Relaxed structures: amorphous W50Ir40Au10

A learned potential made each cell by melting and quenching, and DFT then relaxed it at 0 K.

A cell of the glass, with its volume free (10 Au, 40 Ir and 50 W atoms), relaxed in r2SCAN:
100
Lattice="11.6741 0 0 0 11.6741 0 0 0 11.6741" pbc="T T T"
W 5.834 0.468 0.002
W 3.209 0.19 0.101
W 8.399 1.22 0.219
Au 7.661 10.121 0.513
Ir 2.727 5.065 0.82
W 4.798 6.58 0.944
Ir 10.292 8.767 0.976
W 0.759 7.273 1.192
Au 10.437 11.572 1.176
Au 7.21 5.421 1.308
Au 1.07 10.101 1.474
Ir 6.87 2.558 1.736
W 9.235 3.763 1.739
W 0.323 4.683 1.703
Ir 3.136 8.374 1.791
W 4.356 1.996 1.973
W 11.619 2.154 2.147
W 8.273 7.824 2.191
Ir 5.851 8.658 2.177
Ir 4.301 10.817 2.22
Ir 2.111 0.76 2.444
W 6.642 0.025 2.585
Ir 10.238 6.262 2.557
Ir 4.754 4.686 2.716
Ir 2.305 3.389 2.882
Ir 8.867 10.279 3.018
Ir 9.195 1.454 3.09
W 2.45 6.124 3.224
W 11.392 11.152 3.64
Ir 7.496 4.377 3.774
W 6.331 6.648 3.835
W 10.632 8.506 3.842
Ir 1.436 8.397 3.943
W 10.183 4.08 4.118
W 4.266 8.816 4.223
W 6.064 2.179 4.263
W 2.468 10.741 4.341
W 3.445 1.871 4.737
Ir 0.303 5.818 4.741
W 6.977 9.121 4.713
Au 0.623 2.26 4.773
Ir 8.798 6.722 4.78
Ir 5.169 11.296 4.911
W 7.732 0.211 4.951
Ir 4.229 6.112 5.013
Ir 2.407 4.306 5.42
Ir 8.422 2.768 5.565
Au 10.344 0.578 5.747
W 9.279 9.684 5.738
Ir 0.294 10.069 5.927
Ir 4.918 3.715 6.08
W 2.494 7.929 6.283
Ir 1.929 0.518 6.427
W 11.221 7.583 6.405
W 6.849 5.487 6.49
W 5.536 7.845 6.591
W 9.666 5.222 6.766
Ir 3.671 10.148 6.875
Au 10.878 2.755 7.091
W 6.466 10.366 7.139
Au 5.12 1.222 7.208
W 0.81 4.972 7.339
W 8.255 7.731 7.278
Au 8.234 0.747 7.489
W 3.801 5.814 7.505
W 2.804 2.964 7.642
W 8.037 3.421 7.981
Ir 10.247 9.496 8.111
W 1.241 9.487 8.335
Ir 11.661 0.173 8.39
W 5.561 3.967 8.677
Ir 1.612 6.938 8.679
W 2.593 0.254 8.826
W 10.605 6.811 8.858
W 3.919 8.427 8.927
Ir 6.461 8.629 9.082
Ir 0.799 2.713 9.332
W 10.242 4.245 9.263
W 7.809 5.999 9.28
Ir 5.015 10.938 9.333
Ir 6.862 1.745 9.632
Ir 7.975 10.856 9.6
Ir 9.706 1.59 9.686
W 3.004 4.533 9.717
Ir 4.219 1.913 9.898
Ir 5.229 6.236 9.917
W 8.959 8.371 10.176
W 10.419 10.564 10.437
Ir 0.094 8.265 10.555
Ir 2.246 9.819 10.636
Ir 0.577 5.312 10.706
W 8.052 3.735 10.841
W 0.648 0.672 11.045
Ir 2.851 7.276 11.021
W 10.876 3.065 11.53
Ir 6.907 7.595 11.54
W 4.801 9.297 11.48
W 2.193 2.731 11.627
Au 5.132 3.888 11.599
W 9.662 6.065 11.593

A cell of the glass, with its volume free (10 Au, 40 Ir and 50 W atoms), relaxed in r2SCAN:
100
Lattice="11.6965 0 0 0 11.6965 0 0 0 11.6965" pbc="T T T"
W 9.428 8.079 0.095
W 4.737 2.34 0.233
W 1.305 4.695 0.229
W 10.589 5.683 0.157
Ir 8.071 5.444 0.421
W 11.185 0.705 0.535
W 7.258 2.851 0.527
W 5.014 8.334 0.455
Ir 3.61 11.199 0.474
Ir 11.547 9.804 0.683
Ir 3.117 6.663 0.807
W 5.445 5.324 1.006
Ir 0.537 7.295 1.176
Ir 7.352 10.05 1.155
W 8.655 0.54 1.329
W 9.699 3.299 1.441
W 7.09 7.452 1.644
Ir 5.922 0.573 1.906
W 0.799 2.463 2.112
Ir 3.061 8.994 2.237
Ir 3.18 1.606 2.286
Ir 2.925 4.386 2.306
Ir 11.677 4.915 2.501
W 1.336 11.136 2.46
Au 9.767 6.98 2.647
W 5.307 3.258 2.744
W 5.561 9.469 2.834
Au 9.71 9.944 2.77
Au 7.437 4.878 3.013
Ir 10.582 0.997 3.135
W 4.79 6.667 3.166
W 7.865 2.025 3.25
W 2.045 6.606 3.376
W 0.448 8.787 3.402
Ir 3.808 11.177 3.721
Ir 7.572 11.159 3.831
Ir 9.999 3.448 4.208
Au 7.461 8.109 4.352
W 1.562 1.168 4.516
Ir 5.602 1.293 4.482
W 1.25 3.81 4.606
Ir 3.609 2.968 4.751
W 11.56 6.072 4.821
W 3.592 8.468 4.806
Au 8.886 5.832 5.071
W 11.046 11.01 5.07
Ir 10.331 8.416 5.206
Au 5.489 4.914 5.273
Ir 1.849 10.393 5.348
Ir 9.117 1.12 5.406
Ir 5.718 9.977 5.371
W 7.641 3.38 5.515
Ir 1.277 7.853 5.937
Au 3.032 5.812 5.962
W 11.349 2.11 6.078
W 3.772 0.459 6.192
W 8.602 10.086 6.226
W 5.432 7.461 6.336
W 6.895 0.382 6.43
Ir 0.371 4.488 6.925
Ir 2.208 2.476 7.089
Ir 5.42 2.567 7.087
Au 8.06 7.37 7.108
W 3.704 9.695 7.249
W 9.51 4.558 7.411
W 11.586 9.47 7.403
W 1.229 0.141 7.478
W 10.775 6.926 7.491
W 10.147 0.075 7.79
W 6.843 4.81 7.827
W 8.292 2.179 7.868
W 6.295 9.369 7.928
W 4.204 4.745 8.259
Ir 1.71 6.4 8.323
Ir 5.146 0.103 8.404
Ir 10.887 2.596 8.586
W 9.323 9.118 8.851
Ir 7.75 11.369 8.913
Ir 5.831 7.059 8.99
Ir 1.996 9.087 9.009
W 1.698 3.873 9.193
Ir 3.897 2.269 9.349
Ir 11.253 5.305 9.486
W 2.874 11.632 9.643
W 8.593 6.58 9.669
Ir 6.511 2.003 9.768
W 3.532 6.994 9.899
Ir 4.553 9.599 9.938
Au 0.123 10.897 9.89
W 8.857 3.941 9.982
W 11.386 7.913 10.02
Ir 6.284 4.625 10.32
Ir 9.138 1.449 10.461
Ir 7.144 8.935 10.489
Ir 3.583 4.517 10.879
W 9.29 10.621 11.028
Ir 11.337 3.01 11.104
W 6.083 11.481 11.092
Au 2.046 1.8 11.382
W 2.115 9.078 11.526

A cell of the glass, with its volume free (10 Au, 40 Ir and 50 W atoms), relaxed in r2SCAN:
100
Lattice="11.6864 0 0 0 11.6864 0 0 0 11.6864" pbc="T T T"
W 1.146 2.023 0.129
W 4.424 2.335 0.227
W 9.932 7.219 0.234
W 6.099 0.246 0.263
W 10.085 10.625 0.256
W 5.667 4.995 0.378
Au 7.677 9.39 0.399
Au 4.712 9.635 0.942
W 8.132 4.106 1.025
W 1.486 10.897 0.983
Ir 7.596 6.606 1.202
Ir 8.423 1.249 1.256
W 2.165 8.378 1.573
Ir 0.807 4.153 1.729
Ir 11.055 0.723 1.755
Ir 2.784 5.918 1.771
Ir 5.049 7.173 1.768
Ir 11.367 8.705 1.949
W 6.261 2.43 2.076
W 10.341 3.061 2.117
Au 4.203 0.461 2.294
Ir 1.858 1.543 2.515
Ir 6.772 11.017 2.589
Ir 4.746 4.412 2.738
Ir 9.741 6.671 2.824
W 7.801 8.537 3.001
W 0.556 6.396 3.142
Ir 9.565 10.681 3.117
W 3.165 9.969 3.396
W 0.557 10.918 3.51
Au 8.519 4.433 3.74
W 2.36 4.16 3.779
W 6.298 6.289 3.875
W 3.565 7.22 3.971
W 7.961 1.096 4.12
Ir 10.419 1.46 4.211
W 5.562 8.992 4.192
W 3.821 2.214 4.402
Au 11.403 3.992 4.53
Ir 1.23 8.466 4.482
W 10.243 8.688 4.503
Au 6.276 3.194 4.698
Ir 5.232 11.578 4.773
Au 1.352 1.365 5.103
W 7.706 10.424 5.194
W 4.283 5.087 5.397
Au 9.93 6.094 5.509
Ir 1.629 5.94 5.618
W 7.724 7.726 5.674
Ir 2.619 10.586 5.808
W 8.67 3.075 6.22
W 11.556 10.617 6.157
Ir 7.087 5.245 6.252
Ir 5.178 7.373 6.348
Ir 9.455 0.272 6.485
W 6.671 1.203 6.667
W 11.082 2.338 6.729
W 2.693 8.191 6.67
Ir 3.929 0.995 6.842
W 2.22 3.422 6.828
Ir 11.675 7.715 6.899
Ir 9.355 9.243 7.043
W 5.239 10.18 6.969
W 4.823 3.333 7.195
W 11.647 4.997 7.411
W 1.363 0.682 7.706
Ir 3.542 5.69 7.908
Ir 8.822 6.634 7.919
W 7.602 10.937 8.123
Ir 6.93 8.436 8.216
Ir 1.072 9.762 8.348
Ir 7.109 3.477 8.407
W 6.092 5.939 8.535
W 8.967 1.666 8.618
Ir 9.681 4.142 8.729
W 3.357 10.872 8.739
Ir 4.326 8.229 8.758
W 1.674 7.324 9.003
W 10.408 10.943 8.956
W 5.541 1.214 9.169
Ir 0.125 2.507 9.151
W 2.847 2.17 9.369
Ir 1.557 4.705 9.358
Ir 10.918 6.555 9.507
W 9.142 8.633 9.743
Ir 4.836 3.921 9.784
Ir 5.681 10.312 9.814
Ir 0.766 0.077 10.207
W 8.229 5.628 10.327
Ir 8.118 11.598 10.507
W 3.571 6.385 10.667
W 0.046 9.044 10.698
Au 6.105 7.525 10.796
Ir 2.659 8.992 10.761
W 7.117 2.602 10.874
W 10.226 1.587 10.976
Ir 3.497 0.064 11.159
Au 10.653 4.41 11.336
Ir 2.721 4.059 11.596
W 0.983 6.5 11.592

A cell of the glass, with its volume free (10 Au, 40 Ir and 50 W atoms), relaxed in r2SCAN:
100
Lattice="11.6954 0 0 0 11.6954 0 0 0 11.6954" pbc="T T T"
Ir 10.803 1.554 0.182
W 6.594 10.498 0.174
W 4.934 5.474 0.301
W 7.809 7.022 0.364
W 9.742 5.158 0.664
Ir 8.972 9.387 0.651
W 11.352 10.6 0.771
W 3.971 0.821 0.918
Ir 10.766 7.456 0.931
Ir 8.473 2.868 1.05
W 1.643 6.122 1.104
Ir 2.88 3.605 1.346
Ir 0.131 3.8 1.442
W 3.432 7.88 1.633
W 8.798 0.19 1.651
W 1.346 1.333 1.692
Ir 2.191 10.501 1.762
W 5.523 2.96 1.869
Ir 5.997 7.276 2.163
Ir 4.799 9.957 2.176
Ir 6.254 0.432 2.349
W 7.18 4.942 2.293
W 0.722 8.614 2.495
W 7.341 9.413 2.733
W 10.557 1.891 2.82
Ir 8.762 7.058 2.843
Ir 4.111 5.471 2.88
Ir 10.05 9.774 3.034
Ir 9.564 4.262 3.183
W 11.379 6.088 3.214
W 3.53 0.355 3.453
Ir 7.829 2.236 3.489
W 1.637 4.371 3.557
Ir 3.772 2.938 3.874
W 0.345 11.287 3.903
W 2.149 6.995 3.977
Ir 1.356 1.862 4.317
Ir 4.557 8.068 4.305
W 8.127 11.513 4.33
Ir 5.994 4.177 4.484
Ir 2.26 9.727 4.46
W 5.72 10.494 4.68
Ir 5.657 1.344 4.884
W 6.589 6.707 4.858
Ir 11.458 8.353 4.91
W 8.536 8.657 4.933
Ir 9.867 1.567 5.233
Au 11.267 3.906 5.346
Au 9.525 6.213 5.424
W 8.335 3.806 5.538
W 3.741 5.414 5.579
Ir 10.185 10.616 5.65
Au 2.905 0.121 6.178
Ir 2.287 3.472 6.288
Au 0.326 6.192 6.52
W 2.559 7.893 6.463
Au 0.447 1.171 6.741
W 4.725 2.925 6.655
Ir 4.496 9.556 6.681
Au 7.647 1.438 6.827
W 0.863 10.013 6.801
Ir 7.405 10.24 6.759
Ir 6.344 4.944 6.995
Au 7.593 7.511 7.344
W 5.262 0.289 7.452
Ir 10.112 2.928 7.613
Ir 4.79 7.062 7.555
Au 10.008 8.803 7.643
W 9.797 0.1 7.899
Ir 2.433 5.732 8.071
W 0.803 3.789 8.379
W 8.321 4.477 8.458
W 0.815 7.937 8.547
Au 2.749 1.723 8.615
W 2.752 10.123 8.833
W 6.109 2.563 8.953
W 5.524 9.411 8.97
Ir 4.71 4.71 9.087
W 7.248 11.505 9.136
Ir 0.099 10.488 9.274
W 11.485 1.443 9.409
W 6.438 6.44 9.595
Au 8.712 2.086 9.836
W 3.298 7.573 9.805
Ir 4.642 0.272 9.996
Ir 9.174 6.287 10.018
Ir 7.87 8.83 9.985
Ir 10.608 3.958 10.201
W 10.51 8.563 10.305
W 0.408 6.094 10.47
W 9.401 11.228 10.625
Ir 2.681 4.939 10.663
W 1.776 0.027 10.898
W 1.425 2.749 11
W 7.094 4.275 10.96
Ir 4.601 2.897 11.062
Ir 5.43 8.02 11.303
W 1.32 8.799 11.325
W 3.749 9.936 11.342
W 6.738 1.308 11.471

A cell of the glass, with its volume free (10 Au, 40 Ir and 50 W atoms), relaxed in r2SCAN:
100
Lattice="11.6768 0 0 0 11.6768 0 0 0 11.6768" pbc="T T T"
W 3.469 9.287 0.113
W 4.634 0.652 0.156
Au 11.142 4.7 0.262
Ir 4.787 3.475 0.397
Au 2.389 4.67 0.59
W 6.351 5.443 0.583
Au 9.205 6.883 0.587
Ir 7.283 0.2 0.679
Ir 7.344 2.959 0.813
W 1.408 7.322 0.818
W 10.015 2.33 1.128
Ir 5.58 8.046 1.149
Ir 0.819 9.757 1.143
W 8.034 9.348 1.381
Ir 0.496 0.825 1.809
Au 2.951 2.086 1.833
W 5.376 10.568 1.91
W 9.801 11.385 1.932
Au 8.733 4.673 2.229
Ir 3.401 6.693 2.159
W 2.794 10.987 2.222
W 10.511 8.583 2.28
W 5.582 1.743 2.414
Ir 0.642 3.425 2.473
Ir 11.388 6.205 2.495
Ir 6.302 6.19 2.966
W 8.35 1.939 3.094
Au 4.062 4.248 3.155
Ir 3.917 8.898 3.355
Ir 7.338 11.296 3.392
W 1.338 8.2 3.505
W 6.54 8.632 3.576
Ir 11.646 10.66 3.672
Au 8.849 6.889 3.838
W 10.889 1.665 3.983
W 2.074 0.957 4.145
W 1.632 5.515 4.129
W 10.579 4.276 4.233
Ir 9.147 9.584 4.174
Au 6.579 4.045 4.434
W 4.7 11.211 4.546
W 4.421 6.584 4.685
Ir 2.322 10.137 5.037
Ir 4.129 2.312 5.066
W 6.444 1.345 5.188
Ir 1.268 3.165 5.197
W 11.168 6.579 5.487
Ir 8.65 2.688 5.554
W 9.439 11.661 5.741
Ir 6.823 7.144 5.796
Ir 11.528 9.192 5.754
W 7.048 10.033 5.786
W 8.828 5.257 6.054
W 2.193 7.49 6.14
W 4.58 8.828 6.101
W 0.347 0.351 6.214
W 3.415 4.522 6.218
Ir 3.004 0.458 6.747
W 9.226 8.392 6.666
W 10.906 3.096 6.799
W 6.272 4.045 7.115
Ir 1.073 5.228 7.096
Ir 4.675 6.542 7.388
Ir 7.43 1.218 7.459
W 5.33 10.975 7.53
W 1.887 9.846 7.592
W 4.696 1.991 7.921
W 1.7 2.653 7.854
Ir 0.033 7.698 7.893
W 8.215 10.53 8.149
Ir 10.092 0.933 8.208
W 10.248 5.531 8.222
W 7.634 6.216 8.201
Ir 6.529 8.568 8.207
W 8.549 3.36 8.285
W 10.907 10.167 8.406
W 3.823 4.324 8.767
Ir 1.106 0.427 8.928
W 2.376 6.891 8.89
Ir 4.069 8.819 9.06
Ir 9.244 8.07 9.221
W 3.595 11.38 9.415
Ir 10.912 3.019 9.566
Ir 1.5 4.51 9.71
Ir 5.807 5.423 9.692
Ir 6.345 0.407 9.779
W 6.271 2.971 9.916
Ir 1.315 9.167 10.156
Ir 3.164 2.242 10.287
Au 11.575 6.746 10.343
W 8.671 1.651 10.492
Au 8.553 4.724 10.637
Ir 8.706 10.57 10.632
Ir 7.132 7.542 10.699
W 5.91 9.741 10.773
W 10.995 0.326 10.888
Ir 3.875 6.689 11.142
W 10.558 9.093 11.259
Ir 2.005 11.67 11.401
W 0.87 2.445 11.471

A cell of the glass, with its volume free (10 Au, 40 Ir and 50 W atoms), relaxed in r2SCAN:
100
Lattice="11.6716 0 0 0 11.6716 0 0 0 11.6716" pbc="T T T"
W 11.625 7.012 0.058
W 8.215 10.024 0.235
W 4.703 6.505 0.624
W 0.885 9.795 0.632
Ir 6.663 4.794 0.691
W 2.808 8.115 0.651
Ir 4.031 3.938 0.76
W 10.703 11.473 1.02
Ir 8.195 0.99 1.055
W 3.468 10.844 1.227
Au 7.212 7.671 1.25
W 6.028 11.317 1.407
Au 1.059 2.766 1.458
W 1.894 5.464 1.522
Ir 10.107 8.971 1.703
W 6.053 2.56 1.944
Ir 8.68 3.489 1.863
Au 10.742 5.199 1.88
Ir 3.49 1.66 2.193
Ir 0.641 7.56 2.453
Ir 1.127 0.186 2.645
Au 5.059 8.755 2.551
W 10.15 1.539 2.921
Au 8.029 5.832 3.028
Ir 2.381 9.356 3.047
W 5.194 4.898 3.064
W 8.839 10.893 3.056
W 2.783 3.92 3.405
Ir 6.89 0.916 3.645
W 3.16 6.712 3.706
W 4.352 11.491 3.742
Au 8.018 8.401 3.835
W 11.455 9.832 3.882
Ir 0.354 2.905 4.037
Ir 0.629 5.535 4.098
W 9.788 4.067 4.234
W 10.403 7.315 4.296
Ir 7.256 3.538 4.409
Ir 4.779 2.412 4.508
Au 5.83 6.93 4.78
Ir 11.369 0.499 5.076
W 2.363 1.747 5.061
W 4.053 9.2 5.087
Au 6.57 10.351 5.068
Ir 2.15 10.847 5.229
W 8.871 1.209 5.318
W 1.251 7.997 5.311
Ir 9.358 10.286 5.503
Au 8.247 5.869 5.903
Ir 2.333 4.841 5.955
W 5.351 4.545 6.314
W 6.488 2.207 6.523
W 11.155 5.309 6.478
W 3.686 7.102 6.506
W 4.563 0.114 6.584
Ir 0.294 2.727 6.713
Ir 9.178 3.362 6.66
Ir 0.141 9.999 6.694
Ir 10.467 7.742 6.807
W 7.939 8.537 6.845
W 3.543 2.713 7.204
Ir 5.437 9.081 7.234
W 1.452 0.542 7.275
W 7.312 11.237 7.586
W 10.312 0.718 7.653
Ir 1.405 6.936 7.658
Ir 6.061 6.602 7.787
W 2.619 9.655 7.759
Ir 9.652 9.95 8.232
Ir 3.555 5.285 8.345
W 1.1 4.405 8.457
Ir 8.161 1.786 8.633
Ir 7.3 4.309 8.563
W 8.66 6.534 8.607
W 5.46 1.923 8.956
Ir 3.1 0.667 9.091
W 10.034 3.685 9.1
W 5.07 10.713 9.079
Ir 11.076 6.32 9.303
Ir 0.306 1.962 9.425
W 4.232 7.836 9.381
Ir 7.34 9.073 9.43
Ir 0.678 10.91 9.461
Ir 1.42 8.224 9.945
Ir 2.834 3.069 10.017
W 5.188 4.387 10.113
Ir 9.604 0.141 10.271
Ir 6.951 0.109 10.439
W 6.665 6.586 10.366
W 10.588 9.413 10.522
Ir 2.993 10.13 10.488
W 2.567 5.852 10.631
W 7.504 2.761 10.928
Ir 9.08 7.527 11.029
W 0.448 4.369 11.058
W 9.14 4.962 11.229
W 1.843 0.82 11.418
W 5.424 9.212 11.405
W 4.657 1.475 11.474
Au 10.394 2.396 11.669
